Relaxed structures: Pc Ag2ZnSiO4(010) on Pnnm RuSb2(010)

2 cells of Ag2ZnSiO4(010) on 4 of RuSb2(010), with [101] along [101]; the film is strained by +4.9% and −3.4% in the plane and −1.0% along its normal. The learned potential PET-MAD placed the film on the substrate, for up to three pairs of terminations. DFT then relaxed up to 6 Å on each side of the interface, with the rest of the substrate held and the rest of the film rigid, and the same atoms of each slab alone.

The interface (40 Ag, 80 O, 28 Ru, 56 Sb, 20 Si and 20 Zn atoms), relaxed in r2SCAN+rVV10:
244
Lattice="3.2012 5.9599 0 -9.6037 5.9599 0 0 0 64" pbc="T T F"
Sb -4.803 4.1 7.431
Sb -1.602 4.1 7.431
Sb 1.6 4.1 7.431
Sb -4.803 10.06 7.431
Ru -6.401 5.875 8.569
Ru -3.2 5.875 8.569
Ru 0.001 5.875 8.569
Ru -6.401 11.835 8.569
Sb -1.598 1.877 9.346
Sb -8 7.837 9.346
Sb -4.799 7.837 9.346
Sb -1.598 7.837 9.346
Sb -6.404 4.862 10.873
Sb -3.203 4.862 10.873
Sb -0.002 4.862 10.873
Sb -6.404 10.822 10.873
Ru -1.604 2.97 11.788
Ru -8.006 8.929 11.788
Ru -4.805 8.929 11.788
Ru -1.604 8.929 11.788
Sb 0 1.085 12.74
Sb -6.402 7.045 12.74
Sb -3.201 7.045 12.74
Sb 0 7.045 12.74
Sb -4.802 4.065 14.192
Sb -1.601 4.065 14.192
Sb 1.601 4.065 14.192
Sb -4.802 10.025 14.192
Ru 0 0 15.14
Ru -6.402 5.96 15.14
Ru -3.201 5.96 15.14
Ru 0 5.96 15.14
Sb -1.601 1.895 16.088
Sb -8.003 7.855 16.088
Sb -4.802 7.855 16.088
Sb -1.601 7.855 16.088
Sb -6.403 4.875 17.54
Sb -3.201 4.875 17.54
Sb 0 4.875 17.54
Sb -6.402 10.835 17.54
Ru -4.802 2.98 18.488
Ru -1.601 2.98 18.488
Ru 1.601 2.98 18.488
Ru -4.802 8.94 18.488
Sb 0 1.085 19.436
Sb -6.402 7.045 19.436
Sb -3.201 7.045 19.436
Sb 0 7.045 19.436
Sb -4.802 4.065 20.889
Sb -1.601 4.065 20.889
Sb 1.601 4.065 20.889
Sb -4.802 10.025 20.889
Ru 0 0 21.837
Ru -6.402 5.96 21.837
Ru -3.201 5.96 21.837
Ru 0 5.96 21.837
Sb -1.601 1.895 22.785
Sb -8.003 7.855 22.785
Sb -4.802 7.855 22.785
Sb -1.601 7.855 22.785
Sb -6.403 4.875 24.237
Sb -3.201 4.875 24.237
Sb 0 4.875 24.237
Sb -6.402 10.835 24.237
Ru -4.801 2.992 25.178
Ru -1.603 2.998 25.201
Ru 1.6 2.977 25.224
Ru -4.802 8.95 25.186
Sb -0.018 1.099 26.107
Sb -6.378 7.047 26.083
Sb -0.016 7.071 26.122
Sb -3.19 7.051 26.151
Sb 1.57 4.176 27.549
Sb -4.789 4.069 27.576
Sb -1.605 4.127 27.602
Sb -4.808 10.053 27.572
Ru -0.029 0.049 28.446
Ru -6.397 5.978 28.398
Ru -3.207 6.019 28.521
Ru 0.014 6.027 28.465
Sb -7.986 7.789 29.251
Sb -4.831 7.836 29.409
Sb -1.606 1.859 29.493
Sb -1.597 7.904 29.485
O -3.438 5.274 30.592
Ag -5.853 5.415 31.064
O -8.056 7.706 31.271
Zn 0.282 5.908 31.442
Ag -9.224 5.849 31.727
Ag -1.626 3.193 31.766
O -6.374 9.664 31.785
Zn -4.683 8.652 31.874
Ag -4.528 2.895 32.036
O 0.557 4.087 32.001
Si -2.986 5.837 32.057
O -1.46 6.385 32.094
Si -7.804 9.043 32.243
O -4 6.991 32.639
O -3.5 9.98 32.619
O 1.346 6.951 32.684
O -3.034 4.578 33.122
O -7.681 8.512 33.766
Si -7.026 4.438 34.178
O -8.222 5.55 34.204
Si 0.917 7.286 34.221
Ag -0.838 4.372 34.28
Ag -5.701 7.307 34.342
O -3.605 2.262 34.441
Ag -2.52 7.299 34.682
O -0.971 2.092 34.844
Zn -3.911 4.173 34.824
O -5.653 5.045 34.817
Zn -8.784 7.312 34.825
Ag -7.028 10.561 34.831
O 0.666 5.874 35.025
O -4.236 9.037 34.992
O -3.405 4.509 36.687
O -8.207 7.489 36.687
Ag -1.601 3.025 36.899
Zn 0.08 5.823 36.88
Ag -6.403 6.005 36.899
O -1.728 6.56 36.935
Zn -4.721 8.803 36.88
O -6.53 9.54 36.935
O 0.471 3.966 37.391
O -4.331 6.946 37.391
Si -3.096 5.883 37.527
Ag -1.557 8.774 37.506
Si -7.897 8.863 37.527
Ag -6.358 11.754 37.506
O 1.177 6.971 38.001
O -3.625 9.951 38.001
O -2.823 5.48 39.09
O -7.624 8.46 39.09
Ag -0.754 4.303 39.588
Ag -5.556 7.283 39.588
Si 0.905 7.374 39.564
Si -3.897 10.354 39.564
O -3.532 2.476 39.702
O -8.334 5.456 39.702
O -0.928 2.089 40.154
Zn -3.921 4.334 40.211
Ag 2.399 4.514 40.192
O -5.729 5.069 40.154
Zn -8.723 7.314 40.211
Ag -2.403 7.494 40.192
O 0.597 6 40.404
O -4.205 8.98 40.404
O -3.405 4.509 42.091
O -8.207 7.489 42.091
Ag -1.601 3.025 42.303
Zn 0.08 5.823 42.283
Ag -6.403 6.005 42.303
O -1.728 6.56 42.339
Zn -4.721 8.803 42.283
O -6.53 9.54 42.339
O 0.471 3.966 42.794
O -4.331 6.946 42.794
Si -3.096 5.883 42.931
Ag -1.557 8.774 42.91
Si -7.897 8.863 42.931
Ag -6.358 11.754 42.91
O 1.177 6.971 43.404
O -3.625 9.951 43.404
O -2.823 5.48 44.494
O -7.624 8.46 44.494
Ag -0.754 4.303 44.992
Ag -5.556 7.283 44.992
Si 0.905 7.374 44.967
Si -3.897 10.354 44.967
O -3.532 2.476 45.105
O -8.334 5.456 45.105
O -0.928 2.089 45.558
Zn -3.921 4.334 45.615
Ag 2.399 4.514 45.596
O -5.729 5.069 45.558
Zn -8.723 7.314 45.615
Ag -2.403 7.494 45.596
O 0.597 6 45.808
O -4.205 8.98 45.808
O -3.405 4.509 47.494
O -8.207 7.489 47.494
Ag -1.601 3.025 47.706
Zn 0.08 5.823 47.687
Ag -6.403 6.005 47.706
O -1.728 6.56 47.742
Zn -4.721 8.803 47.687
O -6.53 9.54 47.742
O 0.471 3.966 48.198
O -4.331 6.946 48.198
Si -3.096 5.883 48.334
Ag -1.557 8.774 48.313
Si -7.897 8.863 48.334
Ag -6.358 11.754 48.313
O 1.177 6.971 48.808
O -3.625 9.951 48.808
O -2.823 5.48 49.897
O -7.624 8.46 49.897
Ag -0.754 4.303 50.395
Ag -5.556 7.283 50.395
Si 0.905 7.374 50.371
Si -3.897 10.354 50.371
O -3.532 2.476 50.509
O -8.334 5.456 50.509
O -0.928 2.089 50.961
Zn -3.921 4.334 51.019
Ag 2.399 4.514 50.999
O -5.729 5.069 50.961
Zn -8.723 7.314 51.019
Ag -2.403 7.494 50.999
O 0.597 6 51.212
O -4.205 8.98 51.212
O -3.442 4.487 52.905
O -8.244 7.467 52.905
Ag -1.563 3.082 53.14
Zn 0.121 5.827 53.109
Ag -6.365 6.062 53.14
O -1.697 6.513 53.141
Zn -4.681 8.807 53.109
O -6.499 9.493 53.141
O 0.525 3.978 53.539
O -4.277 6.958 53.539
Ag -1.645 8.758 53.623
Ag -6.447 11.738 53.623
Si -3.083 5.87 53.715
Si -7.885 8.85 53.715
O 1.147 7.041 54.22
O -3.655 10.021 54.22
O -2.845 5.444 55.288
O -7.647 8.424 55.288
Si 0.846 7.34 55.825
Si -3.955 10.32 55.825
Zn 0.674 1.255 56.008
O -3.61 2.432 55.993
Zn -4.128 4.235 56.008
O -8.412 5.412 55.993
Ag -0.703 4.248 56.081
Ag -5.505 7.228 56.081
Ag 2.228 4.567 56.223
Ag -2.574 7.547 56.223
O -0.973 2.078 56.394
O -5.775 5.058 56.394
O 0.524 5.968 56.598
O -4.277 8.948 56.598

The strained slab of Pc Ag2ZnSiO4(010) alone (40 Ag, 80 O, 20 Si and 20 Zn atoms), relaxed in r2SCAN+rVV10:
160
Lattice="3.2012 5.9599 0 -9.6037 5.9599 0 0 0 38.4" pbc="T T F"
O -3.46 4.448 6.574
O -8.263 7.427 6.575
O -1.739 6.511 6.762
O -6.542 9.489 6.761
Ag -1.738 3.067 6.93
Ag -6.538 6.048 6.931
Ag -1.471 8.683 7.142
Ag -6.268 11.659 7.133
O 0.43 3.897 7.169
Zn -0.097 5.688 7.153
O -4.37 6.877 7.167
Zn -4.9 8.668 7.153
Si -3.121 5.821 7.339
Si -7.924 8.801 7.34
O 1.18 6.915 7.856
O -3.624 9.896 7.856
O -2.82 5.531 8.944
O -7.621 8.51 8.944
Si 0.948 7.33 9.432
Si -3.855 10.31 9.432
Ag -0.824 4.26 9.541
Ag -5.626 7.239 9.541
O -3.454 2.455 9.611
O -8.257 5.434 9.612
O -0.87 2.02 10.004
Zn -3.853 4.309 10.04
O -5.672 4.999 10.003
Zn -8.655 7.288 10.04
Ag -2.337 7.527 10.021
Ag -7.14 10.507 10.021
O 0.591 5.947 10.241
O -4.211 8.926 10.241
O -3.378 4.483 11.94
O -8.18 7.463 11.94
Zn 0.108 5.797 12.132
Zn -4.694 8.777 12.132
Ag -1.574 2.999 12.152
Ag -6.375 5.979 12.152
O -1.701 6.533 12.188
O -6.503 9.513 12.188
O 0.498 3.94 12.644
O -4.303 6.92 12.644
Si -3.068 5.857 12.78
Ag -1.529 8.748 12.759
Si -7.87 8.837 12.78
Ag -6.331 11.728 12.759
O 1.204 6.944 13.253
O -3.598 9.925 13.253
O -2.795 5.454 14.343
O -7.597 8.434 14.343
Ag -0.727 4.277 14.841
Ag -5.529 7.257 14.841
Si 0.932 7.348 14.816
Si -3.87 10.328 14.816
O -3.505 2.45 14.954
O -8.307 5.43 14.954
O -0.9 2.063 15.407
O -5.702 5.043 15.407
Ag -2.376 7.468 15.444
Ag -7.178 10.448 15.444
Zn -3.894 4.308 15.464
Zn -8.695 7.287 15.464
O 0.624 5.974 15.657
O -4.178 8.954 15.657
O -3.378 4.483 17.343
O -8.18 7.463 17.343
Zn 0.108 5.797 17.536
Zn -4.694 8.777 17.536
Ag -1.574 2.999 17.555
Ag -6.375 5.979 17.555
O -1.701 6.533 17.591
O -6.503 9.513 17.591
O 0.498 3.94 18.047
O -4.303 6.92 18.047
Si -3.068 5.857 18.183
Ag -1.529 8.748 18.162
Si -7.87 8.837 18.183
Ag -6.331 11.728 18.162
O 1.204 6.944 18.657
O -3.598 9.925 18.657
O -2.795 5.454 19.746
O -7.597 8.434 19.746
Ag -0.727 4.277 20.244
Ag -5.529 7.257 20.244
Si 0.932 7.348 20.22
Si -3.87 10.328 20.22
O -3.505 2.45 20.358
O -8.307 5.43 20.358
O -0.9 2.063 20.81
O -5.702 5.043 20.81
Ag -2.376 7.468 20.848
Ag -7.178 10.448 20.848
Zn -3.894 4.308 20.867
Zn -8.695 7.287 20.867
O 0.624 5.974 21.061
O -4.178 8.954 21.061
O -3.378 4.483 22.747
O -8.18 7.463 22.747
Zn 0.108 5.797 22.939
Zn -4.694 8.777 22.939
Ag -1.574 2.999 22.959
Ag -6.375 5.979 22.959
O -1.701 6.533 22.995
O -6.503 9.513 22.995
O 0.498 3.94 23.451
O -4.303 6.92 23.451
Si -3.068 5.857 23.587
Ag -1.529 8.748 23.566
Si -7.87 8.837 23.587
Ag -6.331 11.728 23.566
O 1.204 6.944 24.06
O -3.598 9.925 24.06
O -2.795 5.454 25.15
O -7.597 8.434 25.15
Ag -0.727 4.277 25.648
Ag -5.529 7.257 25.648
Si 0.932 7.348 25.623
Si -3.87 10.328 25.623
O -3.505 2.45 25.761
O -8.307 5.43 25.761
O -0.9 2.063 26.214
O -5.702 5.043 26.214
Zn -3.894 4.308 26.271
Zn -8.695 7.287 26.271
Ag -2.376 7.468 26.252
Ag -7.178 10.448 26.252
O 0.624 5.974 26.464
O -4.178 8.954 26.464
O -3.414 4.461 28.158
O -8.216 7.441 28.158
Ag -1.536 3.055 28.393
Zn 0.148 5.801 28.361
Ag -6.338 6.035 28.393
O -1.67 6.486 28.394
Zn -4.654 8.781 28.361
O -6.472 9.466 28.394
O 0.552 3.952 28.792
O -4.25 6.931 28.792
Ag -1.618 8.732 28.876
Ag -6.42 11.711 28.876
Si -3.056 5.844 28.968
Si -7.858 8.824 28.968
O 1.174 7.014 29.472
O -3.628 9.994 29.472
O -2.817 5.418 30.541
O -7.619 8.398 30.541
Si 0.874 7.314 31.078
Si -3.928 10.294 31.078
O -3.583 2.406 31.246
O -8.385 5.386 31.246
Zn -4.101 4.209 31.261
Ag -0.676 4.222 31.334
Zn -8.903 7.189 31.261
Ag -5.478 7.202 31.334
Ag 2.255 4.541 31.475
Ag -2.547 7.521 31.475
O -0.946 2.052 31.646
O -5.748 5.032 31.646
O 0.552 5.942 31.851
O -4.25 8.922 31.851
